Relaxed point defects in MgBi2Te4 (R-3m)

Each is one defect in a periodic cell, named by the atoms that it adds and removes. Nearby atoms may have rearranged, and its site needn't be the most stable one. Unless it was free, the lattice is the bulk crystal's, which may come from another functional.

One Mg vacancy (Bi18Mg8Te36), relaxed in r2SCAN+rVV10:
62
Lattice="6.5202 11.2933 0 -13.0404 0 0 -8.6936 -10.0385 13.9372" pbc="T T T"
Mg -8.715 0.003 0.005
Mg 2.159 3.74 0
Mg -6.521 3.765 0.004
Mg -4.36 7.546 0.005
Mg 4.361 7.554 0
Te -6.529 1.256 1.614
Te -2.24 1.294 1.648
Te -8.703 5.025 1.615
Te -4.352 5.026 1.614
Te -0.006 5.025 1.614
Te -2.177 8.786 1.613
Te 2.165 8.786 1.614
Te -10.819 1.285 1.66
Te -6.523 8.727 1.66
Bi -10.881 -1.247 3.705
Bi -6.527 -1.244 3.744
Bi -2.165 -1.245 3.696
Bi -8.724 2.492 3.696
Bi -4.333 2.502 3.702
Bi -0.004 2.498 3.696
Bi -6.52 6.309 3.696
Bi -2.186 6.275 3.744
Bi 2.172 6.275 3.749
Te -15.221 -3.747 5.449
Te -13.053 0.007 5.433
Te -4.347 0.006 5.445
Te -10.886 3.762 5.449
Te -2.179 3.761 5.445
Te -6.537 -3.755 5.474
Te -10.878 -3.748 5.459
Te -8.713 0.001 5.459
Te -6.531 3.771 5.498
Te -8.682 -2.516 8.439
Te -13.035 -2.507 8.492
Te -4.328 -2.507 8.488
Te -10.867 1.248 8.492
Te -2.16 1.247 8.504
Te -6.501 1.254 8.479
Te -8.677 5.009 8.463
Te -4.336 5.003 8.479
Te 0.007 5.002 8.488
Bi -8.693 -5.054 10.241
Bi -17.386 -5.02 10.188
Bi -13.028 -5.02 10.193
Bi -15.209 -1.243 10.241
Bi -10.881 -1.247 10.236
Bi -6.49 -1.238 10.241
Bi -13.048 2.5 10.241
Bi -8.687 2.499 10.193
Bi -4.333 2.502 10.232
Te -17.379 -7.531 12.323
Te -13.037 -7.531 12.324
Te -8.691 -7.472 12.278
Te -15.208 -3.77 12.323
Te -10.862 -3.772 12.323
Te -6.511 -3.77 12.322
Te -12.973 -0.039 12.289
Te -8.685 -0.001 12.323
Te -4.394 -0.03 12.278
Mg -10.853 -6.291 13.932
Mg -8.693 -2.51 13.933
Mg -6.498 1.252 13.932
